Relaxed structures from a DFT study of an adlayer of atomic F on Co/Si-terminated CoSi(100)

They can include metastable forms and reference structures, such as a clean host or a free molecule. Learned potentials proposed many of the starting structures, and made any amorphous part.

A slab (Co48F18Si48), relaxed in rev-vdW-DF2 with the first 48 atoms held:
114
Lattice="12.4992 0 0 -3.1248 9.3744 0 0 0 22.5" pbc="T T F"
Co 0 2.219 6
Co 6.25 2.219 6
Co 3.125 5.344 6
Co 9.374 5.344 6
Co 0 8.469 6
Co 6.25 8.469 6
Si 0.983 0 6.055
Si 7.232 0 6.055
Si 4.107 3.125 6.055
Si 10.357 3.125 6.055
Si 0.983 6.25 6.055
Si 7.232 6.25 6.055
Si 4.687 0.58 6.874
Si 10.937 0.58 6.874
Co 2.468 1.562 6.929
Co 8.718 1.562 6.929
Si 1.562 3.704 6.874
Si 7.812 3.704 6.874
Co -0.657 4.687 6.929
Co 5.593 4.687 6.929
Si -1.562 6.829 6.874
Si 4.687 6.829 6.874
Co 2.468 7.812 6.929
Co 8.718 7.812 6.929
Co 4.687 2.468 8.21
Co 10.937 2.468 8.21
Co 1.562 5.593 8.21
Co 7.812 5.593 8.21
Co -1.562 8.718 8.21
Co 4.687 8.718 8.21
Si 0.58 1.562 8.264
Si 6.829 1.562 8.264
Si 3.704 4.687 8.264
Si 9.954 4.687 8.264
Si 0.58 7.812 8.264
Si 6.829 7.812 8.264
Co 5.344 0 9.139
Co 11.594 0 9.139
Si 3.125 0.983 9.084
Si 9.374 0.983 9.084
Co 2.219 3.125 9.139
Co 8.469 3.125 9.139
Si 0 4.107 9.084
Si 6.25 4.107 9.084
Co -0.906 6.25 9.139
Co 5.344 6.25 9.139
Si 3.125 7.232 9.084
Si 9.374 7.232 9.084
Co 0.009 2.222 10.403
Co 6.261 2.219 10.394
Co 3.134 5.346 10.403
Co 9.386 5.344 10.394
Co 0.011 8.469 10.394
Co 6.259 8.472 10.403
Si 0.987 0.009 10.499
Si 4.112 3.134 10.499
Si 10.36 3.09 10.489
Si 0.986 6.215 10.489
Si 7.236 6.259 10.499
Si 4.111 9.339 10.489
Si 4.655 0.589 11.333
Co 8.744 1.528 11.26
Co 2.498 1.556 11.322
Si 7.779 3.714 11.335
Co -0.63 4.652 11.261
Co 5.622 4.681 11.321
Si -1.595 6.839 11.334
Co 2.495 7.777 11.26
Co 8.748 7.807 11.321
Si 10.886 0.526 11.381
Si 1.513 3.651 11.38
Si 4.637 6.775 11.382
Si 6.939 1.495 12.639
Co 10.992 2.377 12.591
Co 4.842 2.548 12.592
Si 10.063 4.62 12.639
Co 1.618 5.501 12.591
Co 7.968 5.675 12.591
Si 0.69 7.746 12.639
Co 4.744 8.625 12.591
Co -1.408 8.8 12.592
Si 0.687 1.583 12.822
Si 3.813 4.704 12.824
Si 6.939 7.833 12.826
Co 8.562 3.044 13.323
Co -0.812 6.17 13.322
Co 2.312 9.297 13.322
Co 11.722 0.098 13.441
Co 2.345 3.224 13.441
Co 5.476 6.345 13.441
Si 3.339 0.353 14.066
Si 6.462 3.467 14.07
Si 9.588 6.596 14.068
F 1.033 1.971 14.465
F 4.16 5.099 14.466
F 7.286 8.22 14.47
F 3.46 1.951 14.636
F 6.588 5.069 14.63
F 9.716 8.197 14.631
Si 10.286 1.871 14.763
Si 0.913 4.999 14.765
Si 4.035 8.123 14.76
F 9.03 0.868 15.009
F -0.343 3.997 15.013
F 2.779 7.12 15.005
F 6.339 0.102 15.287
F 9.463 3.226 15.285
F 0.089 6.355 15.284
F 6.125 2.843 15.51
F 9.249 5.971 15.507
F -0.126 9.097 15.503
F 11.267 1.542 15.977
F 1.894 4.673 15.981
F 5.016 7.787 15.974

A slab (Co48F19Si48), relaxed in rev-vdW-DF2 with the first 48 atoms held:
115
Lattice="12.4992 0 0 -3.1248 9.3744 0 0 0 22.5" pbc="T T F"
Co 0 2.219 6
Co 6.25 2.219 6
Co 3.125 5.344 6
Co 9.374 5.344 6
Co 0 8.469 6
Co 6.25 8.469 6
Si 0.983 0 6.055
Si 7.232 0 6.055
Si 4.107 3.125 6.055
Si 10.357 3.125 6.055
Si 0.983 6.25 6.055
Si 7.232 6.25 6.055
Si 4.687 0.58 6.874
Si 10.937 0.58 6.874
Co 2.468 1.562 6.929
Co 8.718 1.562 6.929
Si 1.562 3.704 6.874
Si 7.812 3.704 6.874
Co -0.657 4.687 6.929
Co 5.593 4.687 6.929
Si -1.562 6.829 6.874
Si 4.687 6.829 6.874
Co 2.468 7.812 6.929
Co 8.718 7.812 6.929
Co 4.687 2.468 8.21
Co 10.937 2.468 8.21
Co 1.562 5.593 8.21
Co 7.812 5.593 8.21
Co -1.562 8.718 8.21
Co 4.687 8.718 8.21
Si 0.58 1.562 8.264
Si 6.829 1.562 8.264
Si 3.704 4.687 8.264
Si 9.954 4.687 8.264
Si 0.58 7.812 8.264
Si 6.829 7.812 8.264
Co 5.344 0 9.139
Co 11.594 0 9.139
Si 3.125 0.983 9.084
Si 9.374 0.983 9.084
Co 2.219 3.125 9.139
Co 8.469 3.125 9.139
Si 0 4.107 9.084
Si 6.25 4.107 9.084
Co -0.906 6.25 9.139
Co 5.344 6.25 9.139
Si 3.125 7.232 9.084
Si 9.374 7.232 9.084
Co 3.099 5.354 10.33
Co 6.19 2.146 10.366
Co 0.07 2.311 10.446
Co 9.407 5.378 10.442
Co -0.052 8.49 10.388
Co 6.299 8.456 10.399
Si 0.958 0.094 10.454
Si 4.125 3.144 10.474
Si 10.359 3.123 10.497
Si 7.239 6.252 10.482
Si 0.908 6.302 10.589
Si 4.154 9.234 10.593
Si 4.535 0.572 11.223
Co 5.622 4.735 11.175
Co 8.745 1.452 11.292
Si 7.753 3.487 11.312
Co 2.435 7.859 11.302
Si 10.884 0.556 11.356
Co 2.519 1.683 11.415
Co -0.67 4.723 11.352
Si -1.588 6.853 11.399
Co 8.722 7.814 11.367
Si 1.566 3.793 11.453
Si 4.197 6.412 11.934
Co 11.026 2.489 12.524
Co 7.836 5.308 12.508
Co 1.889 5.74 12.516
Co -1.606 8.848 12.492
Co 6.268 0.798 12.554
Co 3.74 4.09 12.554
Co 4.865 8.37 12.632
Si 6.921 7.41 12.85
Si 10.033 4.614 12.89
Co 0.239 7.403 12.929
Si 0.822 1.622 12.981
Co 6.143 3.271 13.004
Si 4.258 2.013 13.174
Co 11.697 0.209 13.383
Co 8.625 2.911 13.484
Si 2.193 8.38 13.518
Co 5.558 5.679 13.633
F 10.444 5.517 14.182
F 7.697 8.029 14.243
Si 7.075 1.643 14.382
F 1.324 2.194 14.407
Si 7.292 4.434 14.543
Si 0.644 5.787 14.497
F 3.866 1.443 14.618
Si -1.069 8.276 14.627
F 0.113 4.299 14.685
Si 3.857 4.659 14.676
F 5.141 8.512 15.048
F 11.074 1.18 15.07
F 2.506 8.103 15.073
Si 9.823 2.296 15.298
F 2.408 5.322 15.306
F -2.366 7.697 15.365
Si 5.431 6.952 15.52
F 6.524 1.401 15.849
F -0.401 9.067 15.828
F 0.281 6.43 15.928
F 4.191 3.769 15.954
F 10.55 3.469 16.089
F 7.476 4.487 16.129
F 6.729 7.078 16.431
F 9.071 1.491 16.461
F 4.28 6.667 16.597

A slab (Co48F19Si48), relaxed in rev-vdW-DF2 with the first 48 atoms held:
115
Lattice="12.4992 0 0 -3.1248 9.3744 0 0 0 22.5" pbc="T T F"
Co 0 2.219 6
Co 6.25 2.219 6
Co 3.125 5.344 6
Co 9.374 5.344 6
Co 0 8.469 6
Co 6.25 8.469 6
Si 0.983 0 6.055
Si 7.232 0 6.055
Si 4.107 3.125 6.055
Si 10.357 3.125 6.055
Si 0.983 6.25 6.055
Si 7.232 6.25 6.055
Si 4.687 0.58 6.874
Si 10.937 0.58 6.874
Co 2.468 1.562 6.929
Co 8.718 1.562 6.929
Si 1.562 3.704 6.874
Si 7.812 3.704 6.874
Co -0.657 4.687 6.929
Co 5.593 4.687 6.929
Si -1.562 6.829 6.874
Si 4.687 6.829 6.874
Co 2.468 7.812 6.929
Co 8.718 7.812 6.929
Co 4.687 2.468 8.21
Co 10.937 2.468 8.21
Co 1.562 5.593 8.21
Co 7.812 5.593 8.21
Co -1.562 8.718 8.21
Co 4.687 8.718 8.21
Si 0.58 1.562 8.264
Si 6.829 1.562 8.264
Si 3.704 4.687 8.264
Si 9.954 4.687 8.264
Si 0.58 7.812 8.264
Si 6.829 7.812 8.264
Co 5.344 0 9.139
Co 11.594 0 9.139
Si 3.125 0.983 9.084
Si 9.374 0.983 9.084
Co 2.219 3.125 9.139
Co 8.469 3.125 9.139
Si 0 4.107 9.084
Si 6.25 4.107 9.084
Co -0.906 6.25 9.139
Co 5.344 6.25 9.139
Si 3.125 7.232 9.084
Si 9.374 7.232 9.084
Si 0.952 0.099 10.449
Co 6.173 2.138 10.376
Co 0.077 2.309 10.443
Co 3.08 5.351 10.355
Co 9.408 5.387 10.43
Co -0.083 8.491 10.354
Co 6.301 8.46 10.371
Si 4.111 3.149 10.521
Si 10.349 3.116 10.487
Si 7.215 6.25 10.501
Si 0.896 6.305 10.601
Si 4.173 9.238 10.574
Co 5.627 4.703 11.196
Co 2.507 7.814 11.248
Si 4.524 0.486 11.268
Co 8.741 1.454 11.287
Si 7.732 3.478 11.328
Co -0.687 4.705 11.326
Si 10.863 0.556 11.35
Co 2.506 1.686 11.442
Si -1.563 6.842 11.416
Co 8.71 7.809 11.373
Si 1.55 3.829 11.459
Si 4.259 6.397 11.934
Co 6.314 0.785 12.544
Co 11.032 2.502 12.516
Co 7.884 5.321 12.491
Co -1.698 8.843 12.464
Co 3.669 4.102 12.636
Co 1.879 5.802 12.566
Co 4.958 8.364 12.64
Co 0.408 7.838 12.696
Si 0.745 1.636 12.948
Si 10.05 4.631 12.896
Si 7.069 7.462 12.959
Co 6.082 3.251 13.116
Si 4.218 1.942 13.159
Co 11.608 0.21 13.392
Co 8.634 2.91 13.488
Si 2.454 8.249 13.503
Co 5.681 5.774 13.634
F 10.458 5.613 14.13
Si 7.096 1.615 14.386
F 1.293 2.044 14.418
F 7.907 7.966 14.376
Si 7.405 4.463 14.526
Si 1.102 5.234 14.532
F 3.791 1.39 14.609
F -0.004 4.093 14.645
Si 4.604 4.205 14.639
Si -0.341 8.01 14.782
F 11.033 1.195 15.093
F 2.701 7.88 15.052
F -1.916 8.067 15.102
F 5.245 8.536 15.199
Si 9.794 2.318 15.329
F 0.096 6.406 15.45
Si 5.485 6.954 15.578
F 2.104 4.962 15.749
F 6.544 1.32 15.845
F 0.275 8.774 16.03
F 10.507 3.507 16.11
F 4.466 3.654 16.115
F 7.594 4.533 16.112
F 9.05 1.541 16.515
F 6.765 7.024 16.523
F 4.315 6.559 16.587

A slab (Co48F19Si48), relaxed in rev-vdW-DF2 with the first 48 atoms held:
115
Lattice="12.4992 0 0 -3.1248 9.3744 0 0 0 22.5" pbc="T T F"
Co 0 2.219 6
Co 6.25 2.219 6
Co 3.125 5.344 6
Co 9.374 5.344 6
Co 0 8.469 6
Co 6.25 8.469 6
Si 0.983 0 6.055
Si 7.232 0 6.055
Si 4.107 3.125 6.055
Si 10.357 3.125 6.055
Si 0.983 6.25 6.055
Si 7.232 6.25 6.055
Si 4.687 0.58 6.874
Si 10.937 0.58 6.874
Co 2.468 1.562 6.929
Co 8.718 1.562 6.929
Si 1.562 3.704 6.874
Si 7.812 3.704 6.874
Co -0.657 4.687 6.929
Co 5.593 4.687 6.929
Si -1.562 6.829 6.874
Si 4.687 6.829 6.874
Co 2.468 7.812 6.929
Co 8.718 7.812 6.929
Co 4.687 2.468 8.21
Co 10.937 2.468 8.21
Co 1.562 5.593 8.21
Co 7.812 5.593 8.21
Co -1.562 8.718 8.21
Co 4.687 8.718 8.21
Si 0.58 1.562 8.264
Si 6.829 1.562 8.264
Si 3.704 4.687 8.264
Si 9.954 4.687 8.264
Si 0.58 7.812 8.264
Si 6.829 7.812 8.264
Co 5.344 0 9.139
Co 11.594 0 9.139
Si 3.125 0.983 9.084
Si 9.374 0.983 9.084
Co 2.219 3.125 9.139
Co 8.469 3.125 9.139
Si 0 4.107 9.084
Si 6.25 4.107 9.084
Co -0.906 6.25 9.139
Co 5.344 6.25 9.139
Si 3.125 7.232 9.084
Si 9.374 7.232 9.084
Co 0.025 8.476 10.328
Co 6.249 2.248 10.398
Co 0.001 2.255 10.373
Co 3.138 5.351 10.426
Co 9.384 5.357 10.433
Si 7.224 6.271 10.441
Co 6.248 8.494 10.403
Si 7.202 0.002 10.514
Si 4.115 3.096 10.483
Si 0.972 6.273 10.484
Si -2.145 9.346 10.497
Si 10.344 3.123 10.63
Co 2.478 1.518 11.23
Co 8.802 1.53 11.257
Si 1.561 3.593 11.336
Co 5.572 4.699 11.322
Si -1.511 6.869 11.277
Co 8.794 7.745 11.278
Co 2.465 7.785 11.344
Si 4.548 0.501 11.445
Si 10.938 0.568 11.363
Si 7.769 3.702 11.377
Si 4.651 6.825 11.372
Co -0.744 4.656 11.494
Co 1.524 5.477 12.455
Co 7.704 5.66 12.494
Co -1.234 8.673 12.516
Si 6.954 1.601 12.608
Co 4.815 2.478 12.6
Co 4.793 8.721 12.552
Co 11.322 2.421 12.721
Si 3.798 4.617 12.737
Si 6.959 7.904 12.704
Si 0.838 1.393 12.809
Si 9.827 5.335 12.933
Co 8.571 2.992 13.332
Si 1.1 7.604 13.254
Co 5.42 0.187 13.428
Co 2.458 3.014 13.401
Co -0.775 6.432 13.386
Co 8.551 9.338 13.405
Co 5.642 6.361 13.537
Si 0.121 4.058 13.707
F 3.731 5.684 14.079
F 1.625 1.183 14.312
F 9.646 4.427 14.368
Si 10.829 1.584 14.689
F 1.873 7.977 14.724
Si 4.808 1.851 14.804
F 7.324 3.63 14.812
F 4.509 9.007 14.82
F 1.293 3.603 14.88
F -0.529 5.005 14.924
F 9.318 8.321 14.992
F 9.258 1.771 15.102
Si 6.536 5.064 15.106
Si -1.713 7.539 15.122
Si 5.444 7.736 15.294
F 3.517 2.124 15.708
F 5.949 1.748 15.924
F 5.31 4.42 15.934
F 6.706 8.482 15.942
F -0.791 8.586 15.902
F 11.567 1.863 16.075
F 7.516 5.718 16.183
F -2.131 6.49 16.246
F 4.614 7.146 16.515

A slab (Co48F19Si48), relaxed in rev-vdW-DF2 with the first 48 atoms held:
115
Lattice="12.4992 0 0 -3.1248 9.3744 0 0 0 22.5" pbc="T T F"
Co 0 2.219 6
Co 6.25 2.219 6
Co 3.125 5.344 6
Co 9.374 5.344 6
Co 0 8.469 6
Co 6.25 8.469 6
Si 0.983 0 6.055
Si 7.232 0 6.055
Si 4.107 3.125 6.055
Si 10.357 3.125 6.055
Si 0.983 6.25 6.055
Si 7.232 6.25 6.055
Si 4.687 0.58 6.874
Si 10.937 0.58 6.874
Co 2.468 1.562 6.929
Co 8.718 1.562 6.929
Si 1.562 3.704 6.874
Si 7.812 3.704 6.874
Co -0.657 4.687 6.929
Co 5.593 4.687 6.929
Si -1.562 6.829 6.874
Si 4.687 6.829 6.874
Co 2.468 7.812 6.929
Co 8.718 7.812 6.929
Co 4.687 2.468 8.21
Co 10.937 2.468 8.21
Co 1.562 5.593 8.21
Co 7.812 5.593 8.21
Co -1.562 8.718 8.21
Co 4.687 8.718 8.21
Si 0.58 1.562 8.264
Si 6.829 1.562 8.264
Si 3.704 4.687 8.264
Si 9.954 4.687 8.264
Si 0.58 7.812 8.264
Si 6.829 7.812 8.264
Co 5.344 0 9.139
Co 11.594 0 9.139
Si 3.125 0.983 9.084
Si 9.374 0.983 9.084
Co 2.219 3.125 9.139
Co 8.469 3.125 9.139
Si 0 4.107 9.084
Si 6.25 4.107 9.084
Co -0.906 6.25 9.139
Co 5.344 6.25 9.139
Si 3.125 7.232 9.084
Si 9.374 7.232 9.084
Co 3.143 5.355 10.344
Co 6.273 2.23 10.394
Co 0.006 2.262 10.379
Co 9.385 5.362 10.441
Co 0.011 8.481 10.355
Co 6.242 8.488 10.439
Si 0.966 0.009 10.488
Si 7.225 0.002 10.543
Si 4.108 3.128 10.471
Si 0.951 6.275 10.544
Si 7.228 6.269 10.452
Si 10.35 3.137 10.618
Si 4.626 0.5 11.333
Co 2.459 1.538 11.267
Co 8.799 1.541 11.301
Si 1.59 3.642 11.305
Co 5.536 4.673 11.318
Si 4.683 6.786 11.282
Si -1.515 6.87 11.27
Co 2.476 7.774 11.295
Co 8.769 7.777 11.294
Si 10.944 0.566 11.395
Si 7.755 3.707 11.369
Co -0.707 4.678 11.489
Co 4.774 2.421 12.486
Co 1.627 5.446 12.489
Co 7.682 5.665 12.516
Co -1.399 8.689 12.497
Si 6.96 1.617 12.678
Co 11.26 2.43 12.708
Co 4.702 8.561 12.697
Si 6.919 7.931 12.763
Si 0.826 1.491 12.861
Si 9.855 5.288 12.9
Si 3.883 4.735 13.057
Co 5.558 0.093 13.291
Co 8.51 3.075 13.365
Co -0.916 6.531 13.413
Si 2.997 7.089 13.393
Co 2.444 3.041 13.47
Co 5.461 6.302 13.485
Co 8.529 9.332 13.495
Si 0.182 4.041 13.691
F 0.238 9.138 13.966
Si 3.801 1.401 14.241
F 9.669 4.459 14.386
F 0.973 0.875 14.473
Si 10.712 1.629 14.695
F 3.551 4.24 14.701
F 7.166 3.607 14.843
F -0.35 5.178 14.826
F 2.272 7.189 14.863
F 9.128 1.945 15.042
F 1.052 3.323 14.976
Si 4.979 8.592 14.962
Si 6.486 5.099 15.119
F 9.022 8.092 15.072
Si -1.965 7.418 15.25
F 7.013 0.172 15.66
F 4.752 7.147 15.687
F 6.375 8.961 15.698
F 3.97 1.431 15.824
F 7.642 5.911 15.86
F 11.362 1.902 16.119
F -1.149 8.481 16.114
F 5.515 4.667 16.306
F 10.243 6.265 16.305

A slab (Co48F19Si48), relaxed in rev-vdW-DF2 with the first 48 atoms held:
115
Lattice="12.4992 0 0 -3.1248 9.3744 0 0 0 22.5" pbc="T T F"
Co 0 2.219 6
Co 6.25 2.219 6
Co 3.125 5.344 6
Co 9.374 5.344 6
Co 0 8.469 6
Co 6.25 8.469 6
Si 0.983 0 6.055
Si 7.232 0 6.055
Si 4.107 3.125 6.055
Si 10.357 3.125 6.055
Si 0.983 6.25 6.055
Si 7.232 6.25 6.055
Si 4.687 0.58 6.874
Si 10.937 0.58 6.874
Co 2.468 1.562 6.929
Co 8.718 1.562 6.929
Si 1.562 3.704 6.874
Si 7.812 3.704 6.874
Co -0.657 4.687 6.929
Co 5.593 4.687 6.929
Si -1.562 6.829 6.874
Si 4.687 6.829 6.874
Co 2.468 7.812 6.929
Co 8.718 7.812 6.929
Co 4.687 2.468 8.21
Co 10.937 2.468 8.21
Co 1.562 5.593 8.21
Co 7.812 5.593 8.21
Co -1.562 8.718 8.21
Co 4.687 8.718 8.21
Si 0.58 1.562 8.264
Si 6.829 1.562 8.264
Si 3.704 4.687 8.264
Si 9.954 4.687 8.264
Si 0.58 7.812 8.264
Si 6.829 7.812 8.264
Co 5.344 0 9.139
Co 11.594 0 9.139
Si 3.125 0.983 9.084
Si 9.374 0.983 9.084
Co 2.219 3.125 9.139
Co 8.469 3.125 9.139
Si 0 4.107 9.084
Si 6.25 4.107 9.084
Co -0.906 6.25 9.139
Co 5.344 6.25 9.139
Si 3.125 7.232 9.084
Si 9.374 7.232 9.084
Co -0.023 8.495 10.324
Co 6.218 2.234 10.383
Co 3.131 5.398 10.365
Co 6.155 8.399 10.37
Co 0.063 2.31 10.494
Si 4.134 3.173 10.511
Co 9.433 5.265 10.531
Si 0.966 6.308 10.519
Si 7.141 0.03 10.551
Si 0.856 0.066 10.585
Si 7.285 6.219 10.569
Si 10.413 3.008 10.682
Si 4.472 0.653 11.169
Co 8.736 1.493 11.236
Si -1.59 6.982 11.209
Co 2.472 1.662 11.328
Si 7.869 3.617 11.293
Co -0.528 4.761 11.345
Co 5.702 4.779 11.263
Co 2.442 7.846 11.314
Si 1.635 3.772 11.354
Si 4.543 6.835 11.367
Co 8.745 7.72 11.36
Si 7.134 9.228 12.207
Co 3.741 3.971 12.52
Co 1.756 5.678 12.512
Co -1.191 8.849 12.512
Co 5.937 0.577 12.65
Co 4.884 8.851 12.561
Co 11.006 1.792 12.73
Co 6.373 6.987 12.716
Si 0.78 1.527 12.907
Co 6.403 3.011 12.936
Si 10.254 5.319 12.941
Co 7.976 5.149 13.017
Co -0.36 6.631 13.122
Si 4.3 1.983 13.345
Co 8.923 2.867 13.323
Si 1.176 8.278 13.263
Co 9.026 8.973 13.529
Si 5.643 5.01 13.594
F 10.726 3.821 13.702
Si 7.613 1.226 13.987
F 1.163 2.425 14.199
Si 8.129 7.059 14.175
Si 4.81 7.606 14.343
F 3.396 6.819 14.362
F 1.955 4.824 14.527
Si -1.607 7.893 14.601
F 3.748 1.818 14.835
F 1.647 8.673 14.761
Si 0.561 5.625 14.941
Si 10.853 1.255 14.961
Si 8.12 4.048 15.015
F 5.054 5.052 15.1
F 9.676 0.291 15.47
F 12.141 0.395 15.538
F 7.213 1.038 15.532
F -0.933 9.009 15.533
F -0.276 4.497 15.67
F -2.105 6.867 15.749
F 7.743 6.968 15.734
F 5.091 7.721 15.892
F 10.793 2.45 15.996
F 6.947 3.666 16.02
F 9.237 4.571 16.016
F 1.017 6.576 16.13

A slab (Co48F19Si48), relaxed in rev-vdW-DF2 with the first 48 atoms held:
115
Lattice="12.4992 0 0 -3.1248 9.3744 0 0 0 22.5" pbc="T T F"
Co 0 2.219 6
Co 6.25 2.219 6
Co 3.125 5.344 6
Co 9.374 5.344 6
Co 0 8.469 6
Co 6.25 8.469 6
Si 0.983 0 6.055
Si 7.232 0 6.055
Si 4.107 3.125 6.055
Si 10.357 3.125 6.055
Si 0.983 6.25 6.055
Si 7.232 6.25 6.055
Si 4.687 0.58 6.874
Si 10.937 0.58 6.874
Co 2.468 1.562 6.929
Co 8.718 1.562 6.929
Si 1.562 3.704 6.874
Si 7.812 3.704 6.874
Co -0.657 4.687 6.929
Co 5.593 4.687 6.929
Si -1.562 6.829 6.874
Si 4.687 6.829 6.874
Co 2.468 7.812 6.929
Co 8.718 7.812 6.929
Co 4.687 2.468 8.21
Co 10.937 2.468 8.21
Co 1.562 5.593 8.21
Co 7.812 5.593 8.21
Co -1.562 8.718 8.21
Co 4.687 8.718 8.21
Si 0.58 1.562 8.264
Si 6.829 1.562 8.264
Si 3.704 4.687 8.264
Si 9.954 4.687 8.264
Si 0.58 7.812 8.264
Si 6.829 7.812 8.264
Co 5.344 0 9.139
Co 11.594 0 9.139
Si 3.125 0.983 9.084
Si 9.374 0.983 9.084
Co 2.219 3.125 9.139
Co 8.469 3.125 9.139
Si 0 4.107 9.084
Si 6.25 4.107 9.084
Co -0.906 6.25 9.139
Co 5.344 6.25 9.139
Si 3.125 7.232 9.084
Si 9.374 7.232 9.084
Co -0.023 2.263 10.324
Co 6.207 2.244 10.381
Si 4.022 3.195 10.448
Co 9.352 5.344 10.393
Co -0.015 8.496 10.377
Co 6.244 8.473 10.401
Si 10.337 3.033 10.525
Co 3.187 5.43 10.458
Si 7.208 0.015 10.579
Si 1.011 6.124 10.596
Si 7.237 6.231 10.556
Si 0.896 0.082 10.673
Si -1.556 7.029 11.121
Si 4.634 0.595 11.24
Co 2.389 1.621 11.259
Co 8.709 1.589 11.301
Si 7.64 3.772 11.337
Co 5.563 4.706 11.257
Co 8.791 7.856 11.311
Co -0.801 4.653 11.392
Si 4.719 6.9 11.403
Co 2.52 7.83 11.362
Si 10.454 0.084 12.155
Si 0.734 2.981 12.288
Co 11.106 2.174 12.513
Co 4.568 2.457 12.474
Co 1.581 5.045 12.54
Co 9.396 3.791 12.581
Co 0.264 7.113 12.591
Co 6.806 7.096 12.592
Co 5.122 8.826 12.683
Co 6.383 0.836 12.789
Si 3.793 4.569 12.828
Co 10.08 6.121 12.903
Co 3.145 0.209 13.073
Co 0.467 0.468 13.366
Si 8.288 1.953 13.472
Co 2.538 2.772 13.53
Si 1.963 8.42 13.466
Si -0.498 5.237 13.609
Si 8.823 7.826 13.681
F 4.336 5.513 14.03
F 7.036 5.613 14.038
Si -1.257 7.919 14.003
Si 8.598 5.041 14.204
Si 5.52 2.144 14.446
Si 2.1 1.093 14.814
F 11.137 2.521 14.793
F 2.854 7.788 14.836
Si 4.686 8.355 14.819
F 8.536 2.101 15.049
Si 11.646 0.996 15.095
F 6.219 3.409 15.133
F -0.522 4.835 15.151
F 8.389 7.539 15.235
F 10.225 0.264 15.3
Si 2.339 3.876 15.526
F 2.028 5.45 15.46
F 5.347 7.163 15.631
F -1.144 7.639 15.589
F 5.015 1.304 15.711
F 8.727 4.79 15.758
F 7.485 0.019 15.98
F 2.38 0.804 16.345
F 3.718 3.772 16.327
F 1.223 3.317 16.524
F -0.282 1.001 16.575

A slab (Co48F19Si48), relaxed in rev-vdW-DF2 with the first 48 atoms held:
115
Lattice="12.4992 0 0 -3.1248 9.3744 0 0 0 22.5" pbc="T T F"
Co 0 2.219 6
Co 6.25 2.219 6
Co 3.125 5.344 6
Co 9.374 5.344 6
Co 0 8.469 6
Co 6.25 8.469 6
Si 0.983 0 6.055
Si 7.232 0 6.055
Si 4.107 3.125 6.055
Si 10.357 3.125 6.055
Si 0.983 6.25 6.055
Si 7.232 6.25 6.055
Si 4.687 0.58 6.874
Si 10.937 0.58 6.874
Co 2.468 1.562 6.929
Co 8.718 1.562 6.929
Si 1.562 3.704 6.874
Si 7.812 3.704 6.874
Co -0.657 4.687 6.929
Co 5.593 4.687 6.929
Si -1.562 6.829 6.874
Si 4.687 6.829 6.874
Co 2.468 7.812 6.929
Co 8.718 7.812 6.929
Co 4.687 2.468 8.21
Co 10.937 2.468 8.21
Co 1.562 5.593 8.21
Co 7.812 5.593 8.21
Co -1.562 8.718 8.21
Co 4.687 8.718 8.21
Si 0.58 1.562 8.264
Si 6.829 1.562 8.264
Si 3.704 4.687 8.264
Si 9.954 4.687 8.264
Si 0.58 7.812 8.264
Si 6.829 7.812 8.264
Co 5.344 0 9.139
Co 11.594 0 9.139
Si 3.125 0.983 9.084
Si 9.374 0.983 9.084
Co 2.219 3.125 9.139
Co 8.469 3.125 9.139
Si 0 4.107 9.084
Si 6.25 4.107 9.084
Co -0.906 6.25 9.139
Co 5.344 6.25 9.139
Si 3.125 7.232 9.084
Si 9.374 7.232 9.084
Co 6.288 2.227 10.403
Co 3.093 5.351 10.391
Co 9.403 5.404 10.358
Co -0.025 8.481 10.351
Co 6.275 8.546 10.446
Co -0.015 2.264 10.458
Si 0.901 6.314 10.534
Si 7.144 6.302 10.505
Si 4.112 3.136 10.587
Si 10.296 3.171 10.594
Si -2.131 9.363 10.607
Si 4.135 9.291 10.688
Si 1.522 3.89 11.032
Si 7.792 3.849 11.166
Si 4.648 0.442 11.3
Co -0.67 4.689 11.349
Co 2.515 7.711 11.319
Co 8.752 7.834 11.286
Si 10.933 0.6 11.386
Co 2.568 1.524 11.356
Co 8.731 1.598 11.388
Co 5.639 4.64 11.355
Si -1.629 6.824 11.458
Co 8.103 5.729 12.475
Si 3.785 5.899 12.516
Co 0.357 0.796 12.618
Co 4.898 2.295 12.574
Co 1.52 5.57 12.647
Co 4.784 7.863 12.568
Co 10.995 2.491 12.698
Co 2.894 3.594 12.734
Si 6.996 7.734 12.67
Co -0.922 8.731 12.721
Co 6.313 0.152 12.812
Si 0.608 3.032 12.97
Co 8.895 3.531 13.022
Si 7.075 2.305 13.058
Si 1.074 7.784 13.106
Co -0.732 6.309 13.486
Co 5.907 5.904 13.578
Si 2.685 1.427 13.706
Si 10.799 4.378 13.926
Si 4.856 4.054 13.993
F 6.998 1.226 14.36
F 4.206 1.295 14.383
F 1.873 8.35 14.433
F 6.993 9.302 14.481
Si 7.699 4.739 14.597
Si 10.463 1.532 14.66
Si 0.954 5.42 14.802
Si -1.559 8.397 14.824
Si 4.56 7.598 14.874
F 1.903 1.743 15.09
F 9.416 8.795 15.081
F -1.696 6.788 15.209
F 3.455 6.559 15.428
F 9.171 1.996 15.48
F 4.387 3.791 15.505
F 10.795 4.203 15.541
F 5.899 6.805 15.476
F 1.053 4.036 15.592
F 8.414 5.792 15.576
F 7.093 3.697 15.677
F 11.612 1.624 15.753
F 4.483 8.807 15.895
F 0.933 6.447 16.017
F -0.669 8.842 16.062
